Relaxed point defects in WIr3 (P63/mmc)

Each is one defect in a periodic cell, named by the atoms that it adds and removes. Nearby atoms may have rearranged, and its site needn't be the most stable one. Unless it was free, the lattice is the bulk crystal's, which may come from another functional.

One interstitial H atom (HIr36W12), relaxed in r2SCAN with the lattice free:
49
Lattice="0 0.004 8.8012 8.2685 4.7802 0.0022 -8.2685 4.7802 0.0022" pbc="T T T"
Ir -1.368 0.794 1.092
Ir 1.362 0.808 1.075
Ir -2.746 3.185 1.089
W 0.003 3.184 1.093
Ir 2.762 3.198 1.092
Ir -4.107 5.589 1.077
Ir -1.376 5.574 1.094
Ir 1.383 5.573 1.093
Ir 4.141 5.573 1.093
W 2.762 7.909 1.058
W -2.748 7.965 1.095
Ir 0.001 7.965 1.091
H -5.507 4.781 2.194
W -2.748 1.598 3.294
Ir 0.001 1.597 3.297
W 2.762 1.653 3.331
Ir -4.107 3.973 3.311
Ir -1.376 3.988 3.294
Ir 1.383 3.989 3.295
Ir 4.141 3.989 3.295
Ir -2.746 6.378 3.299
W 0.003 6.378 3.296
Ir 2.762 6.364 3.297
Ir -1.368 8.769 3.296
Ir 1.362 8.754 3.313
Ir -1.371 0.798 5.493
Ir 1.382 0.802 5.496
Ir -2.747 3.191 5.497
W 0.003 3.19 5.495
Ir 2.762 3.201 5.501
Ir -4.127 5.582 5.498
Ir -1.373 5.579 5.496
Ir 1.382 5.579 5.495
Ir 4.142 5.579 5.495
W -2.748 7.97 5.497
Ir 0.003 7.972 5.499
W 2.762 7.964 5.5
W -2.748 1.596 7.692
Ir 0.003 1.595 7.691
W 2.762 1.602 7.69
Ir -6.886 3.984 7.692
Ir -4.127 3.984 7.692
Ir -1.373 3.988 7.694
Ir 1.382 3.987 7.695
Ir 4.142 3.987 7.695
Ir -2.747 6.375 7.693
W 0.003 6.376 7.695
Ir 2.762 6.366 7.689
Ir -1.371 8.768 7.696
